Relaxed structures from a DFT study of a free-standing (101) film of 4 cation layers cut from polar orthorhombic (Pca21) ZrO2; polar axis c, with 3 H2O taken up on each face and 1 × (H⁺ taken off on the positive face and H⁺ added on the negative face) per 37 Å² cell

They can include metastable forms, forms that only their symmetry keeps from distorting, and reference structures, such as a clean host or a free molecule. Many lattices were held, and may come from another functional. Learned potentials proposed many of the starting structures, and made any amorphous part.

A film (12 H, 22 O and 8 Zr atoms), relaxed in r2SCAN+rVV10:
42
Lattice="5.0622 0 0 0 7.3253 0 0 0 24.7" pbc="T T F"
H 0.608 4.182 6.982
H 0.418 0.136 7.27
H 1.245 6.107 7.486
O 1.22 4.611 7.585
O 1.259 7.136 7.609
H 4.208 1.67 8.682
H 3.372 5.872 8.847
O 4.357 0.906 9.253
O 2.682 5.818 9.517
O 2.029 2.188 9.555
Zr 1.217 4.078 9.623
Zr 1.297 0.318 9.839
O 4.421 3.542 9.773
O 0.349 5.923 10.476
Zr 3.68 2.194 11.178
O 2.698 0.182 11.438
O 2.28 3.942 11.431
O 0.386 1.249 11.578
Zr 3.725 5.531 11.569
O 4.688 3.893 12.385
Zr 1.383 0.306 13.182
O 2.751 2.034 13.169
O 2.276 5.65 13.257
O 4.679 6.517 13.278
Zr 1.399 3.675 13.423
O 0.39 1.967 14.247
Zr 3.621 5.765 14.913
O 2.415 0.186 15.039
O 2.89 3.79 15.021
O 0.455 4.775 15.096
Zr 3.686 1.895 15.211
H 0.571 0.045 15.937
H 0.553 4.231 15.892
O 4.672 0.051 16.071
O 4.769 2.839 16.91
H 1.313 2.312 17.008
O 2.208 1.872 17.134
H 1.99 0.934 17.193
H 3.945 4.312 17.181
O 3.537 5.229 17.16
H 4.186 5.852 17.517
H 4.446 2.425 17.718

A film (12 H, 22 O and 8 Zr atoms), relaxed in r2SCAN+rVV10:
42
Lattice="5.0622 0 0 0 7.3253 0 0 0 24.6" pbc="T T F"
H 0.626 4.177 6.991
H 0.414 0.13 7.286
H 1.255 6.109 7.49
O 1.233 4.61 7.595
O 1.264 7.138 7.611
H 4.213 1.674 8.676
H 3.377 5.876 8.851
O 4.366 0.908 9.242
O 2.688 5.823 9.523
O 2.042 2.192 9.569
Zr 1.228 4.083 9.633
Zr 1.303 0.32 9.842
O 4.429 3.552 9.787
O 0.353 5.928 10.479
Zr 3.685 2.198 11.181
O 2.704 0.176 11.449
O 2.289 3.959 11.443
O 0.387 1.25 11.566
Zr 3.738 5.533 11.578
O 4.711 3.903 12.402
Zr 1.385 0.317 13.18
O 2.755 2.062 13.152
O 2.271 5.641 13.296
O 4.691 6.509 13.282
Zr 1.414 3.68 13.447
O 0.403 1.966 14.225
Zr 3.631 5.783 14.921
O 2.434 0.224 14.978
O 2.94 3.784 15.051
Zr 3.707 1.871 15.207
O 0.43 4.74 15.248
H 0.257 3.994 15.9
H 0.529 0.028 16.125
O 4.628 7.321 16.063
H 1.5 5.358 16.361
O 5.015 2.702 16.784
O 2.297 5.629 16.913
H 1.405 2.19 17.022
O 2.378 1.899 17.17
H 2.519 4.804 17.365
H 2.337 0.975 17.45
H 4.529 2.79 17.609

A film (12 H, 22 O and 8 Zr atoms), relaxed in r2SCAN+rVV10:
42
Lattice="5.0622 0 0 0 7.3253 0 0 0 24.7" pbc="T T F"
H 0.624 4.172 6.978
H 0.42 0.126 7.269
H 1.253 6.1 7.482
O 1.234 4.603 7.581
O 1.264 7.129 7.606
H 4.218 1.665 8.677
H 3.376 5.868 8.843
O 4.362 0.899 9.247
O 2.687 5.814 9.514
O 2.032 2.183 9.554
Zr 1.221 4.074 9.618
Zr 1.302 0.312 9.836
O 4.426 3.532 9.756
O 0.352 5.917 10.469
Zr 3.686 2.191 11.167
O 2.702 0.178 11.435
O 2.29 3.94 11.425
O 0.387 1.24 11.575
Zr 3.728 5.53 11.565
O 4.702 3.888 12.368
Zr 1.385 0.302 13.18
O 2.754 2.031 13.159
O 2.281 5.65 13.252
O 4.685 6.508 13.278
Zr 1.407 3.676 13.416
O 0.399 1.971 14.251
Zr 3.631 5.767 14.914
O 2.423 0.187 15.024
O 2.926 3.798 14.992
O 0.474 4.774 15.102
Zr 3.674 1.869 15.191
H 0.573 4.214 15.884
H 0.579 0.051 16.035
O 4.672 0.057 16.073
H 1.218 2.216 16.849
O 4.699 2.817 16.942
O 2.176 2.037 17.058
H 4.039 4.321 17.21
O 3.555 5.203 17.177
H 2.46 2.877 17.441
H 4.131 5.889 17.543
H 4.578 2.265 17.722
